Relaxed surfaces of Rh4SnSb3Bi4 (P1)

Miller indices refer to the conventional cell with roughly a = 6.8 Å, b = 6.7 Å, c = 6.8 Å, alpha = 90.0°, beta = 116.3°, gamma = 90.0°. A slab's termination, or an adsorbate's site, needn't be the most stable one. Unless it was free, the lattice is the bulk crystal's, which may come from another functional.

A (100) slab (8 Bi, 8 Rh, 6 Sb and 2 Sn atoms), relaxed in RPBE with the first 16 atoms held:
24
Lattice="6.851 0 0 0.042 6.9334 0 0 0 25.1071" pbc="T T F"
Bi 2.526 5.28 6.008
Bi 1.057 1.804 6.067
Rh 3.457 0.729 6.922
Rh 0.106 4.245 6.925
Sn 4.491 3.181 7.232
Sb 5.964 6.678 7.182
Sb 0.989 3.322 9.132
Sb 2.477 6.807 9.099
Rh 0.076 5.758 9.533
Rh 3.369 2.275 9.575
Bi 5.895 1.344 10.403
Bi 4.392 4.82 10.377
Bi 2.514 2.105 12.214
Bi 0.981 5.6 12.204
Rh 3.479 4.625 13.035
Rh 6.839 1.214 13.056
Sb 5.876 3.649 13.421
Sn 4.475 0.121 13.479
Sb 0.952 0.3 15.394
Sb 2.465 3.767 15.376
Rh 6.851 2.759 15.617
Rh 3.425 6.196 15.678
Bi 4.418 1.692 16.45
Bi 5.869 5.172 16.495

A (100) slab with O added as an adsorbate (8 Bi, 1 O, 8 Rh, 6 Sb and 2 Sn atoms), relaxed in RPBE with the first 16 atoms held:
25
Lattice="6.851 0 0 0.042 6.9334 0 0 0 25.1071" pbc="T T F"
Bi 4.417 1.674 6.129
Bi 5.873 5.156 6.086
Rh 3.423 6.174 6.911
Rh 6.859 2.733 6.963
Sb 0.949 0.277 7.211
Sb 2.473 3.744 7.228
Sn 4.469 0.107 9.098
Sb 5.88 3.622 9.145
Rh 6.839 1.214 9.551
Rh 3.479 4.625 9.572
Bi 2.514 2.105 10.393
Bi 0.981 5.6 10.403
Bi 5.895 1.344 12.204
Bi 4.392 4.82 12.23
Rh 3.369 2.275 13.032
Rh 0.076 5.758 13.074
Sb 1.02 3.31 13.45
Sb 2.444 6.792 13.432
Sn 4.6 2.993 15.402
Sb 5.788 6.476 15.362
Rh 3.399 0.54 15.656
Rh 0.106 4.205 15.67
Bi 1.444 2.174 16.779
O 3.267 3.576 16.992
Bi 2.143 5.529 16.997

A (100) slab with O added as an adsorbate (8 Bi, 1 O, 8 Rh, 6 Sb and 2 Sn atoms), relaxed in RPBE with the first 16 atoms held:
25
Lattice="6.851 0 0 0.042 6.9334 0 0 0 25.1071" pbc="T T F"
Bi 4.417 1.674 6.129
Bi 5.873 5.156 6.086
Rh 3.423 6.174 6.911
Rh 6.859 2.733 6.963
Sb 0.949 0.277 7.211
Sb 2.473 3.744 7.228
Sn 4.469 0.107 9.098
Sb 5.88 3.622 9.145
Rh 6.839 1.214 9.551
Rh 3.479 4.625 9.572
Bi 2.514 2.105 10.393
Bi 0.981 5.6 10.403
Bi 5.895 1.344 12.204
Bi 4.392 4.82 12.23
Rh 3.369 2.275 13.032
Rh 0.076 5.758 13.074
Sb 1.017 3.309 13.41
Sb 2.451 6.785 13.466
Sn 4.558 3.003 15.416
Sb 5.885 6.597 15.413
Rh 0.101 4.192 15.621
Rh 3.353 0.572 15.7
Bi 0.956 1.783 16.552
O 3.611 3.834 17.016
Bi 2.183 5.41 16.972

A (100) slab with O added as an adsorbate (8 Bi, 1 O, 8 Rh, 6 Sb and 2 Sn atoms), relaxed in RPBE with the first 16 atoms held:
25
Lattice="6.851 0 0 0.042 6.9334 0 0 0 25.1071" pbc="T T F"
Bi 4.417 1.674 6.129
Bi 5.873 5.156 6.086
Rh 3.423 6.174 6.911
Rh 6.859 2.733 6.963
Sb 0.949 0.277 7.211
Sb 2.473 3.744 7.228
Sn 4.469 0.107 9.098
Sb 5.88 3.622 9.145
Rh 6.839 1.214 9.551
Rh 3.479 4.625 9.572
Bi 2.514 2.105 10.393
Bi 0.981 5.6 10.403
Bi 5.895 1.344 12.204
Bi 4.392 4.82 12.23
Rh 3.369 2.275 13.032
Rh 0.076 5.758 13.074
Sb 1.021 3.32 13.387
Sb 2.444 6.791 13.522
Sn 4.765 2.885 15.215
Sb 5.777 6.407 15.424
Rh 0.133 4.102 15.642
Rh 3.435 0.688 15.724
O 0.186 0.207 16.934
Bi 1.42 2.127 16.872
Bi 2.018 5.715 16.936

A (100) slab with OH added as an adsorbate (8 Bi, 1 H, 1 O, 8 Rh, 6 Sb and 2 Sn atoms), relaxed in RPBE with the first 16 atoms held:
26
Lattice="6.851 0 0 0.042 6.9334 0 0 0 25.1071" pbc="T T F"
Bi 4.417 1.674 6.129
Bi 5.873 5.156 6.086
Rh 3.423 6.174 6.911
Rh 6.859 2.733 6.963
Sb 0.949 0.277 7.211
Sb 2.473 3.744 7.228
Sn 4.469 0.107 9.098
Sb 5.88 3.622 9.145
Rh 6.839 1.214 9.551
Rh 3.479 4.625 9.572
Bi 2.514 2.105 10.393
Bi 0.981 5.6 10.403
Bi 5.895 1.344 12.204
Bi 4.392 4.82 12.23
Rh 3.369 2.275 13.032
Rh 0.076 5.758 13.074
Sb 1.017 3.316 13.407
Sb 2.448 6.786 13.471
Sn 4.653 2.926 15.357
Sb 5.909 6.581 15.422
Rh 3.386 0.568 15.694
Rh 0.136 4.166 15.654
Bi 0.968 1.76 16.589
Bi 2.121 5.508 16.973
O 3.755 3.81 17.223
H 4.529 4.244 17.631

A (100) slab with OH added as an adsorbate (8 Bi, 1 H, 1 O, 8 Rh, 6 Sb and 2 Sn atoms), relaxed in RPBE with the first 16 atoms held:
26
Lattice="6.851 0 0 0.042 6.9334 0 0 0 25.1071" pbc="T T F"
Bi 4.417 1.674 6.129
Bi 5.873 5.156 6.086
Rh 3.423 6.174 6.911
Rh 6.859 2.733 6.963
Sb 0.949 0.277 7.211
Sb 2.473 3.744 7.228
Sn 4.469 0.107 9.098
Sb 5.88 3.622 9.145
Rh 6.839 1.214 9.551
Rh 3.479 4.625 9.572
Bi 2.514 2.105 10.393
Bi 0.981 5.6 10.403
Bi 5.895 1.344 12.204
Bi 4.392 4.82 12.23
Rh 3.369 2.275 13.032
Rh 0.076 5.758 13.074
Sb 0.998 3.308 13.404
Sb 2.453 6.822 13.438
Sn 4.608 2.978 15.343
Sb 5.971 6.55 15.475
Rh 3.451 0.606 15.67
Rh 0.116 4.098 15.667
Bi 1.09 1.68 16.552
Bi 2.543 5.118 16.556
O 2.58 5.093 18.697
H 3.178 5.789 19.022
